Relaxed structures from a DFT study of Al in place of Hf at the head-to-tail 90° domain wall on (011) in polar orthorhombic (Pca21) HfO2

They can include metastable forms and reference structures, such as a clean host or a free molecule. Learned potentials proposed many of the starting structures, and made any amorphous part.

The defect with the wall at one place (AlHf87O176, charge -1), relaxed in r2SCAN+rVV10:
264
Lattice="7.1141 5.2312 0 0 10.4624 0 3.5564 -0.0795 39.3342" pbc="T T T"
O 1.458 3.373 0.301
O 1.458 8.605 0.301
O 4.877 3.72 0.765
O 1.617 6.053 0.803
Hf 6.694 7.952 0.842
O 4.876 8.951 0.765
O 1.616 11.284 0.803
Hf 6.694 13.184 0.842
Hf 3.177 2.466 0.938
Hf 3.177 7.697 0.939
O 5.046 6.355 0.985
O 5.047 11.587 0.985
O 6.794 9.685 2.125
O 6.794 14.916 2.125
O 2.966 4.063 2.499
O 2.966 9.294 2.499
Hf 4.847 5.042 2.609
O 7.161 7.098 2.606
Hf 4.847 10.273 2.608
O 7.161 12.329 2.606
Hf 1.34 5.398 2.758
O 3.203 6.662 2.76
Hf 1.34 10.629 2.758
O 3.203 11.894 2.759
O 4.965 8.544 3.867
O 4.965 13.776 3.867
O 1.158 3.802 4.336
O 5.432 5.923 4.346
O 1.158 9.033 4.336
O 5.432 11.154 4.346
Hf 3.009 2.773 4.402
Hf 3.009 8.004 4.403
O 1.426 1.203 4.609
O 1.426 6.434 4.61
Hf 6.66 7.674 4.55
Hf 6.66 12.905 4.55
O 3.182 4.516 5.628
O 3.182 9.747 5.628
O 3.665 7.141 6.117
O 6.466 9.247 6.122
O 3.665 12.372 6.117
O 6.466 14.478 6.122
Hf 1.209 5.054 6.195
Hf 1.209 10.286 6.195
Hf 4.87 5.389 6.321
Hf 4.87 10.621 6.321
O 6.736 6.622 6.399
O 6.735 11.853 6.399
O 1.385 3.311 7.418
O 1.386 8.542 7.418
O 4.678 3.818 7.895
O 1.883 5.918 7.899
O 4.677 9.05 7.895
O 1.883 11.149 7.899
Hf 6.523 8.001 7.985
Hf 6.523 13.232 7.985
Hf 3.081 2.447 8.107
Hf 3.081 7.679 8.108
O 4.94 6.439 8.182
O 4.94 11.671 8.182
O 6.708 4.494 9.247
O 6.708 9.725 9.246
O 2.9 4.016 9.675
O 7.2 7.119 9.679
O 2.9 9.248 9.675
O 7.201 12.35 9.679
Hf 4.727 5.068 9.771
Hf 4.727 10.299 9.771
Hf 1.305 5.371 9.895
Hf 1.305 10.603 9.896
O 3.127 6.635 9.958
O 3.127 11.866 9.958
O 4.896 3.342 11.02
O 4.896 8.573 11.02
O 1.198 3.771 11.463
O 5.305 5.989 11.462
O 1.199 9.003 11.464
O 5.305 11.22 11.462
Hf 2.975 2.717 11.589
Hf 2.976 7.948 11.589
Hf 6.628 7.72 11.655
Hf 6.628 12.952 11.655
O 1.355 1.152 11.755
O 1.354 6.384 11.755
O 3.163 4.383 13.032
O 3.164 9.613 13.035
O 6.496 4.121 13.079
O 6.495 9.352 13.078
O 3.508 1.787 13.316
O 3.508 7.018 13.317
Hf 8.272 10.285 13.374
Hf 8.273 15.517 13.375
Hf 4.891 5.367 13.479
O 6.584 6.731 13.46
Hf 4.892 10.6 13.48
O 6.583 11.963 13.459
O 1.367 3.325 14.62
O 1.368 8.556 14.621
O 5.063 3.696 15.089
O 5.066 8.929 15.09
Hf 3.243 2.691 15.211
O 8.299 6.007 15.157
Hf 3.246 7.927 15.208
O 8.292 11.236 15.157
O 4.891 6.334 15.347
Hf 6.761 7.654 15.313
O 4.889 11.565 15.347
Hf 6.761 12.885 15.316
O 3.136 4.429 16.448
O 3.137 9.661 16.453
O 6.969 4.015 16.831
O 6.972 9.246 16.835
O 2.746 7.069 16.95
O 2.748 1.837 16.956
Hf 5.086 4.998 16.971
Hf 5.086 10.234 16.976
Hf 8.587 5.357 17.13
O 6.731 6.61 17.122
Hf 8.589 10.591 17.129
O 6.726 11.841 17.123
O 4.953 3.262 18.189
O 4.957 8.491 18.182
O 4.467 5.876 18.685
O 8.772 9.006 18.679
O 4.479 11.112 18.694
O 8.767 14.227 18.677
Hf 6.916 7.972 18.762
Hf 6.904 13.193 18.781
Hf 3.26 2.402 18.922
Hf 3.26 7.633 18.913
O 8.505 6.405 18.971
O 8.496 11.634 18.966
O 6.732 4.496 19.935
O 6.731 9.725 19.942
O 6.227 7.112 20.448
O 3.455 3.969 20.462
O 3.463 9.198 20.452
O 6.232 12.346 20.474
Hf 8.71 5 20.554
Hf 8.7 10.25 20.566
Hf 5.043 5.345 20.677
Hf 5.056 10.597 20.694
O 3.19 1.337 20.764
O 3.168 6.571 20.751
O 8.518 8.486 21.722
O 8.513 13.726 21.759
O 5.257 3.791 22.232
O 7.987 5.854 22.228
O 5.26 9.034 22.232
Hf 3.393 2.739 22.344
Hf 3.401 7.977 22.331
O 7.958 11.106 22.253
Hf 6.829 7.627 22.449
O 4.971 6.411 22.512
Hf 6.83 12.871 22.547
O 4.995 11.651 22.562
O 3.185 4.482 23.513
O 3.199 9.722 23.514
O 2.656 1.852 23.992
O 2.699 7.091 23.978
O 7.031 9.193 24.013
O 6.984 3.96 24.073
Hf 5.161 5.021 24.109
Hf 5.199 10.249 24.122
Hf 8.591 5.291 24.23
Hf 8.598 10.58 24.246
O 6.755 6.571 24.277
O 6.788 11.888 24.452
O 4.951 3.249 25.284
O 4.964 8.477 25.268
O 4.516 5.888 25.801
O 8.787 8.927 25.793
O 4.417 11.077 25.772
Al 6.726 13.338 25.831
O 8.724 14.141 25.803
Hf 6.935 7.929 25.863
Hf 3.266 2.379 25.977
Hf 3.223 7.615 25.993
O 8.735 11.467 26.048
O 8.524 6.337 26.051
O 6.721 4.419 27.019
O 6.761 9.689 27.046
O 6.324 12.347 27.415
O 3.493 9.185 27.549
O 3.489 3.949 27.556
Hf 8.717 4.941 27.596
O 6.284 7.074 27.577
Hf 8.755 10.222 27.624
Hf 5.091 10.604 27.699
O 3.189 1.335 27.833
Hf 5.076 5.333 27.751
O 3.226 6.572 27.879
O 8.556 8.465 28.861
O 8.579 13.714 28.875
O 5.269 3.769 29.339
O 8.035 5.835 29.326
O 5.295 9.01 29.333
O 8.037 11.085 29.325
Hf 3.419 2.713 29.393
Hf 3.455 7.962 29.405
Hf 6.86 12.85 29.424
Hf 6.866 7.608 29.535
O 5.011 6.388 29.631
O 5.019 11.621 29.558
O 3.224 4.468 30.623
O 3.244 9.71 30.633
O 7.052 3.958 31.12
O 9.856 7.081 31.11
O 7.061 9.192 31.133
O 9.856 12.323 31.114
Hf 5.211 5 31.181
Hf 5.222 10.251 31.162
Hf 8.645 5.324 31.289
Hf 8.645 10.58 31.287
O 6.793 6.572 31.402
O 6.779 11.818 31.358
O 5.011 3.265 32.423
O 5.022 8.502 32.415
O 4.525 5.869 32.895
O 8.84 8.997 32.899
O 4.536 11.102 32.89
Hf 6.993 13.172 32.942
O 8.836 14.225 32.893
Hf 6.999 7.949 32.965
Hf 3.317 2.39 33.08
Hf 3.325 7.628 33.075
O 8.575 6.378 33.168
O 8.563 11.612 33.163
O 6.805 4.432 34.25
O 6.808 9.664 34.261
O 3.495 3.965 34.681
Hf 8.782 5.014 34.745
O 6.314 7.067 34.673
O 3.494 9.197 34.675
Hf 8.786 10.249 34.745
O 6.315 12.3 34.669
O 3.262 1.355 34.942
Hf 5.094 5.319 34.865
O 3.259 6.589 34.939
Hf 5.094 10.555 34.863
O 8.612 8.532 36.034
O 8.612 13.764 36.035
O 5.192 3.721 36.47
O 8.197 5.936 36.452
O 5.19 8.952 36.47
O 8.2 11.168 36.453
Hf 3.418 2.665 36.56
Hf 6.876 7.67 36.627
Hf 3.417 7.895 36.559
Hf 6.876 12.9 36.624
O 5.027 6.328 36.736
O 5.029 11.56 36.735
O 7.001 4.056 38.099
O 7.001 9.288 38.098
O 10.338 9.552 38.053
O 10.337 14.783 38.053
Hf 5.226 5.008 38.349
O 9.992 6.965 38.298
Hf 5.225 10.24 38.349
O 9.993 12.197 38.299
Hf 8.608 5.316 38.444
O 6.901 6.674 38.441
Hf 8.609 10.548 38.444
O 6.901 11.905 38.44

The defect with the wall at one place (AlHf87O176, charge -1), relaxed in r2SCAN+rVV10:
264
Lattice="7.1141 5.2312 0 0 10.4624 0 3.5564 -0.0795 39.3342" pbc="T T T"
O 1.427 3.335 0.292
O 1.427 8.566 0.293
O 4.842 3.701 0.762
O 1.611 6.014 0.827
O 4.845 8.931 0.761
O 1.606 11.247 0.828
Hf 6.666 7.928 0.879
Hf 6.663 13.163 0.878
Hf 3.146 2.429 0.983
O 5.019 6.338 1.017
Hf 3.147 7.662 0.984
O 5.019 11.569 1.017
O 6.771 9.662 2.121
O 6.77 14.894 2.123
O 2.935 4.018 2.506
O 2.939 9.249 2.503
Hf 4.821 5.003 2.642
O 7.159 7.068 2.624
Hf 4.822 10.233 2.639
O 7.16 12.301 2.619
Hf 1.319 5.362 2.794
O 3.18 6.613 2.789
Hf 1.32 10.589 2.798
O 3.178 11.843 2.789
O 4.952 8.492 3.856
O 4.949 13.721 3.853
O 1.134 3.768 4.346
O 1.141 8.996 4.339
Hf 2.993 2.736 4.433
O 5.43 5.875 4.36
Hf 2.998 7.963 4.441
O 5.435 11.107 4.355
O 1.407 1.168 4.637
O 1.411 6.4 4.634
Hf 6.643 7.624 4.583
Hf 6.648 12.865 4.579
O 3.176 4.484 5.62
O 3.177 9.719 5.612
O 3.683 7.102 6.132
O 6.443 9.189 6.129
O 3.671 12.333 6.123
O 6.45 14.424 6.114
Hf 1.196 5.001 6.218
Hf 1.2 10.232 6.23
Hf 4.862 10.577 6.347
Hf 4.866 5.341 6.364
O 6.725 6.565 6.421
O 6.728 11.793 6.413
O 1.39 3.253 7.408
O 1.399 8.467 7.377
O 4.666 3.772 7.9
O 1.91 5.859 7.902
O 4.642 9.017 7.913
O 1.905 11.091 7.912
Hf 6.505 7.964 8.001
Hf 6.525 13.185 7.999
Hf 3.084 2.388 8.127
Hf 3.084 7.615 8.144
O 4.936 6.399 8.21
O 4.936 11.63 8.187
O 6.731 4.509 9.118
O 6.716 9.717 9.175
O 2.93 3.956 9.701
O 7.229 7.111 9.673
O 2.829 9.185 9.704
O 7.223 12.336 9.672
Hf 4.791 4.976 9.82
Hf 4.721 10.248 9.788
Hf 1.309 5.346 9.891
Hf 1.273 10.569 9.93
O 3.156 6.575 9.992
O 3.156 11.805 9.975
O 5.077 3.247 11.032
O 4.911 8.515 10.965
O 5.483 11.163 11.403
Hf 3.017 2.76 11.544
O 1.124 3.805 11.455
O 5.469 5.917 11.463
Al 6.664 12.72 11.458
O 8.047 14.194 11.506
Hf 6.632 7.698 11.646
Hf 2.85 7.99 11.551
O 1.367 1.198 11.734
O 1.314 6.423 11.699
O 3.156 4.542 12.712
O 3.144 9.776 12.664
O 3.598 7.154 13.241
O 6.446 9.314 13.241
O 3.596 1.907 13.262
Hf 8.281 10.334 13.292
Hf 8.268 15.537 13.312
Hf 4.846 5.418 13.439
Hf 4.86 10.682 13.375
O 6.652 12.003 13.376
O 6.454 4.209 13.467
O 6.689 6.737 13.493
O 1.365 3.347 14.536
O 1.392 8.563 14.544
O 1.822 0.709 15.037
O 4.596 3.833 15.039
O 1.82 5.948 15.017
O 4.63 9.082 14.998
Hf 6.488 13.263 15.019
Hf 6.492 8.043 15.087
Hf 3.036 2.454 15.226
Hf 3.06 7.694 15.214
O 4.925 6.458 15.303
O 4.934 11.683 15.273
O 6.678 9.774 16.317
O 6.664 4.518 16.376
O 2.836 4.027 16.827
O 7.179 7.167 16.803
O 2.856 9.263 16.815
O 7.176 12.398 16.793
Hf 4.696 5.064 16.868
Hf 4.699 10.317 16.851
Hf 8.361 5.396 16.987
Hf 8.366 10.652 16.988
O 3.135 1.411 17.081
O 3.122 6.641 17.074
O 4.873 3.336 18.134
O 4.894 8.567 18.099
O 5.374 5.941 18.586
O 8.175 9.068 18.595
O 5.388 11.165 18.575
O 8.198 14.29 18.598
Hf 2.901 2.784 18.657
Hf 2.92 8.012 18.651
Hf 6.588 12.93 18.745
Hf 6.583 7.692 18.769
O 8.449 6.445 18.857
O 8.457 11.68 18.86
O 3.108 9.728 19.948
O 3.095 4.498 19.955
O 3.587 1.897 20.363
O 6.418 4.034 20.367
Hf 8.24 5.079 20.435
O 3.598 7.133 20.363
O 6.408 9.259 20.372
Hf 8.231 10.314 20.434
Hf 4.817 10.62 20.55
Hf 4.815 5.381 20.553
O 6.648 6.651 20.631
O 6.646 11.888 20.62
O 8.408 8.595 21.725
O 8.413 13.827 21.726
O 8.824 5.997 22.144
O 8.818 11.232 22.142
O 4.718 3.777 22.157
Hf 6.489 7.954 22.249
O 4.715 9.011 22.162
Hf 6.493 13.185 22.243
Hf 3.029 2.497 22.315
Hf 3.032 7.728 22.317
O 4.88 6.384 22.424
O 4.883 11.617 22.423
O 6.684 4.375 23.742
O 6.683 9.606 23.744
O 2.906 4.111 23.785
O 2.906 9.34 23.792
Hf 4.683 5.06 24.033
O 7.03 7.019 23.984
Hf 4.682 10.293 24.033
O 7.03 12.252 23.983
O 3.01 1.495 24.128
Hf 8.413 5.369 24.128
O 3.008 6.726 24.128
Hf 8.413 10.601 24.127
O 4.892 3.345 25.322
O 4.893 8.576 25.322
O 4.737 6.023 25.823
O 8.59 8.916 25.786
O 4.739 11.255 25.823
O 8.588 14.146 25.787
Hf 6.771 7.92 25.861
Hf 6.769 13.15 25.86
Hf 3.175 2.432 25.959
O 8.419 6.321 26.004
Hf 3.175 7.665 25.958
O 8.417 11.552 26.004
O 6.672 4.417 27.144
O 6.673 9.649 27.145
O 3.387 4.025 27.519
O 3.386 9.256 27.519
Hf 8.62 5.003 27.623
O 6.304 7.06 27.623
Hf 8.62 10.235 27.623
O 6.304 12.292 27.624
O 3.148 1.392 27.777
Hf 5.011 5.36 27.773
O 3.148 6.624 27.776
Hf 5.012 10.591 27.774
O 8.501 8.504 28.885
O 8.501 13.735 28.885
Hf 3.342 2.731 29.419
O 5.194 3.759 29.352
O 8.033 5.88 29.362
Hf 3.342 7.962 29.418
O 5.194 8.99 29.352
O 8.033 11.111 29.362
O 4.924 6.39 29.626
Hf 6.806 7.631 29.565
O 4.925 11.621 29.626
Hf 6.806 12.862 29.565
O 3.171 4.47 30.645
O 3.171 9.701 30.645
O 6.999 3.968 31.137
O 9.799 7.094 31.131
O 6.999 9.199 31.137
O 9.8 12.325 31.131
Hf 5.144 5.006 31.207
Hf 5.144 10.237 31.207
Hf 8.595 5.341 31.333
Hf 8.595 10.572 31.333
O 6.729 6.573 31.413
O 6.729 11.804 31.413
O 4.966 3.26 32.431
O 4.965 8.491 32.431
O 4.467 5.866 32.912
O 8.788 8.997 32.908
O 4.467 11.097 32.912
O 8.788 14.228 32.908
Hf 6.942 7.948 32.997
Hf 6.942 13.18 32.997
Hf 3.27 2.395 33.118
Hf 3.271 7.626 33.118
O 8.525 6.386 33.194
O 8.525 11.617 33.194
O 6.758 4.439 34.258
O 6.758 9.67 34.258
O 3.452 3.958 34.687
O 6.263 7.063 34.689
O 3.452 9.189 34.687
O 6.263 12.294 34.689
Hf 8.74 5.011 34.778
Hf 8.739 10.242 34.778
Hf 5.046 5.314 34.903
Hf 5.046 10.545 34.904
O 3.223 1.345 34.968
O 3.223 6.577 34.968
O 8.569 8.513 36.029
O 8.569 13.744 36.029
O 5.153 3.709 36.472
O 8.158 5.927 36.47
O 5.153 8.941 36.473
O 8.157 11.158 36.47
Hf 3.376 2.656 36.596
Hf 3.376 7.888 36.596
Hf 6.838 7.657 36.662
Hf 6.838 12.888 36.662
O 4.995 6.322 36.763
O 4.995 11.553 36.764
O 10.303 9.549 38.04
O 10.302 14.779 38.044
O 6.97 4.052 38.088
O 6.97 9.283 38.089
O 9.953 6.952 38.32
O 9.953 12.183 38.32
Hf 5.193 4.987 38.377
Hf 5.193 10.218 38.379
Hf 8.573 5.301 38.483
O 6.88 6.662 38.465
Hf 8.574 10.531 38.483
O 6.879 11.893 38.466

The defect with the wall at one place (AlHf87O176, charge -1), relaxed in r2SCAN+rVV10:
264
Lattice="7.1141 5.2312 0 0 10.4624 0 3.5564 -0.0795 39.3342" pbc="T T T"
O 1.438 3.364 0.304
O 1.438 8.595 0.304
O 4.856 3.706 0.774
O 1.601 6.041 0.822
O 4.856 8.937 0.773
O 1.601 11.272 0.822
Hf 6.677 7.939 0.867
Hf 6.677 13.171 0.867
Hf 3.155 2.45 0.966
O 5.029 6.343 1.004
Hf 3.155 7.681 0.966
O 5.029 11.574 1.005
O 6.777 9.667 2.134
O 6.777 14.898 2.134
O 2.946 4.035 2.513
O 2.946 9.266 2.512
Hf 4.828 5.014 2.625
O 7.153 7.076 2.623
Hf 4.828 10.245 2.625
O 7.153 12.307 2.623
Hf 1.325 5.372 2.78
O 3.186 6.631 2.778
Hf 1.325 10.604 2.78
O 3.186 11.862 2.779
O 4.953 8.507 3.871
O 4.953 13.739 3.871
O 1.142 3.769 4.348
O 1.143 9 4.348
Hf 2.998 2.739 4.427
O 5.425 5.884 4.36
Hf 2.998 7.97 4.427
O 5.425 11.116 4.36
O 1.413 1.168 4.631
O 1.414 6.399 4.631
Hf 6.646 7.635 4.573
Hf 6.646 12.867 4.573
O 3.173 4.482 5.635
O 3.173 9.713 5.633
O 3.667 7.102 6.131
O 6.449 9.195 6.134
O 3.667 12.333 6.131
O 6.451 14.426 6.134
Hf 1.195 5.004 6.214
Hf 1.196 10.236 6.214
Hf 4.864 5.344 6.342
Hf 4.863 10.577 6.341
O 6.727 6.57 6.416
O 6.728 11.801 6.416
O 1.386 3.247 7.407
O 1.387 8.478 7.407
O 4.66 3.77 7.911
O 1.891 5.858 7.914
O 4.654 9.003 7.913
O 1.891 11.09 7.915
Hf 6.516 7.955 8.004
Hf 6.519 13.183 8.005
Hf 3.077 2.385 8.128
Hf 3.076 7.612 8.126
O 4.935 6.388 8.199
O 4.936 11.621 8.198
O 6.714 4.473 9.184
O 6.713 9.709 9.182
O 2.874 3.938 9.691
O 7.218 7.086 9.69
O 2.863 9.17 9.697
O 7.22 12.317 9.697
Hf 4.727 4.99 9.783
Hf 4.726 10.224 9.781
Hf 1.294 5.323 9.912
Hf 1.288 10.563 9.908
O 3.148 6.55 9.982
O 3.149 11.782 9.982
O 4.93 3.227 10.964
O 4.924 8.462 10.956
O 1.088 3.749 11.457
O 5.437 5.843 11.474
O 1.076 8.992 11.484
O 5.428 11.074 11.477
Hf 2.945 2.699 11.575
Hf 2.936 7.939 11.559
Hf 6.615 7.605 11.695
Hf 6.615 12.826 11.696
O 1.358 1.144 11.764
O 1.357 6.373 11.767
O 3.143 4.453 12.733
O 3.13 9.677 12.775
O 3.653 7.071 13.234
O 6.421 9.151 13.237
O 3.629 1.822 13.267
O 6.409 3.934 13.271
Hf 8.267 10.198 13.35
Hf 8.261 15.454 13.35
Hf 4.821 5.318 13.474
O 6.685 6.535 13.545
Hf 4.842 10.528 13.486
O 6.678 11.778 13.55
O 1.36 3.197 14.523
O 1.323 8.495 14.595
O 4.617 3.739 15.042
O 1.857 5.841 14.99
O 4.675 8.952 15.005
O 1.813 0.605 15.071
Hf 6.459 13.154 15.136
Hf 3.045 7.629 15.224
Hf 6.498 7.887 15.161
Hf 3.038 2.344 15.278
O 4.899 6.342 15.331
O 4.891 11.583 15.329
O 6.722 9.662 16.277
O 6.654 4.372 16.539
O 2.811 3.921 16.845
O 3.004 9.18 16.827
O 7.144 12.259 16.785
Hf 4.635 4.967 16.926
O 7.107 7.013 16.889
O 2.983 6.601 16.997
Hf 4.795 10.211 16.951
O 3.109 1.315 17.129
Hf 8.437 5.24 17.075
Hf 8.359 10.547 17.052
O 4.839 3.254 18.167
O 5.152 8.487 18.17
O 4.694 5.982 18.623
Al 6.785 7.671 18.608
O 5.346 11.15 18.625
O 8.519 14.1 18.617
Hf 3.275 7.736 18.727
O 8.193 8.898 18.695
Hf 6.693 13.037 18.738
Hf 2.9 2.621 18.758
O 8.393 6.328 18.848
O 8.368 11.504 18.876
O 6.631 4.398 19.959
O 3.37 9.38 20.203
O 3.307 4.149 20.261
O 6.305 7.095 20.279
Hf 8.562 5.016 20.447
O 3.247 1.529 20.496
Hf 4.997 5.411 20.573
O 3.175 6.763 20.56
Hf 8.563 10.334 20.561
Hf 5.006 10.628 20.613
O 6.393 12.287 20.566
O 6.698 9.621 20.719
O 8.607 8.575 21.815
O 8.471 13.851 21.759
O 8.039 6.015 22.134
Hf 6.751 7.842 22.143
O 5.178 3.813 22.17
Hf 3.368 2.77 22.257
Hf 3.235 7.941 22.301
O 4.984 8.978 22.291
O 8.251 11.324 22.294
O 4.927 6.421 22.392
O 4.914 11.653 22.473
Hf 6.789 12.933 22.454
O 3.187 4.524 23.534
O 3.08 9.752 23.542
O 6.953 9.33 23.94
O 2.734 1.918 23.985
O 6.969 4.07 23.989
Hf 5.128 5.126 24.031
Hf 8.533 5.474 24.115
O 2.757 7.128 24.065
Hf 5.069 10.279 24.055
O 6.696 6.721 24.173
Hf 8.589 10.622 24.212
O 6.718 11.891 24.27
O 4.954 3.346 25.294
O 4.934 8.584 25.334
O 4.493 5.952 25.789
Hf 6.904 8.013 25.787
O 8.764 9.05 25.766
O 4.461 11.175 25.788
Hf 6.916 13.262 25.849
O 8.763 14.284 25.796
Hf 3.262 2.458 25.947
O 8.486 6.448 26.013
Hf 3.247 7.695 26.001
O 8.505 11.672 26.063
O 6.732 4.532 27.088
O 6.737 9.763 27.072
O 6.256 7.157 27.547
O 3.45 4.021 27.558
Hf 8.711 5.075 27.601
O 3.447 9.26 27.582
Hf 8.706 10.287 27.627
O 6.242 12.387 27.563
Hf 5.041 5.406 27.741
Hf 5.044 10.63 27.736
O 3.163 1.411 27.821
O 3.173 6.632 27.847
O 8.523 8.547 28.862
O 8.52 13.781 28.858
O 5.239 3.821 29.349
O 8.029 5.92 29.34
O 5.242 9.053 29.348
O 8.024 11.151 29.344
Hf 3.389 2.773 29.402
Hf 3.386 8.013 29.416
Hf 6.828 7.669 29.517
Hf 6.829 12.906 29.527
O 4.968 6.439 29.614
O 4.96 11.666 29.612
O 3.195 4.519 30.635
O 3.197 9.748 30.646
O 7.025 4.005 31.134
O 9.819 7.138 31.122
O 7.026 9.236 31.134
O 9.815 12.368 31.126
Hf 5.177 5.054 31.186
Hf 5.18 10.285 31.186
Hf 8.613 5.386 31.305
Hf 8.614 10.613 31.31
O 6.752 6.62 31.396
O 6.751 11.851 31.398
O 4.986 3.306 32.427
O 4.986 8.536 32.427
O 4.492 5.906 32.904
O 8.808 9.034 32.905
O 4.495 11.137 32.905
O 8.806 14.264 32.907
Hf 6.963 7.984 32.975
Hf 6.963 13.216 32.978
Hf 3.292 2.43 33.095
Hf 3.291 7.663 33.098
O 8.541 6.418 33.181
O 8.54 11.649 33.184
O 6.777 4.469 34.262
O 6.777 9.699 34.262
O 3.468 3.991 34.688
O 6.283 7.097 34.682
O 3.468 9.223 34.688
O 6.284 12.329 34.684
Hf 8.758 5.044 34.759
Hf 8.758 10.274 34.76
Hf 5.064 5.348 34.882
Hf 5.064 10.579 34.882
O 3.235 1.381 34.955
O 3.235 6.612 34.956
O 8.585 8.55 36.037
O 8.585 13.782 36.037
O 5.168 3.737 36.476
O 8.173 5.956 36.465
O 5.167 8.968 36.476
O 8.173 11.187 36.465
Hf 3.39 2.684 36.58
Hf 6.853 7.684 36.646
Hf 3.39 7.915 36.58
Hf 6.853 12.915 36.647
O 5.006 6.345 36.753
O 5.006 11.576 36.753
O 6.982 4.067 38.102
O 6.982 9.298 38.101
O 10.317 9.568 38.053
O 10.317 14.799 38.053
O 9.964 6.977 38.311
O 9.964 12.208 38.311
Hf 5.205 5.011 38.363
Hf 5.205 10.243 38.363
Hf 8.586 5.322 38.46
O 6.881 6.68 38.457
Hf 8.587 10.553 38.46
O 6.881 11.911 38.458
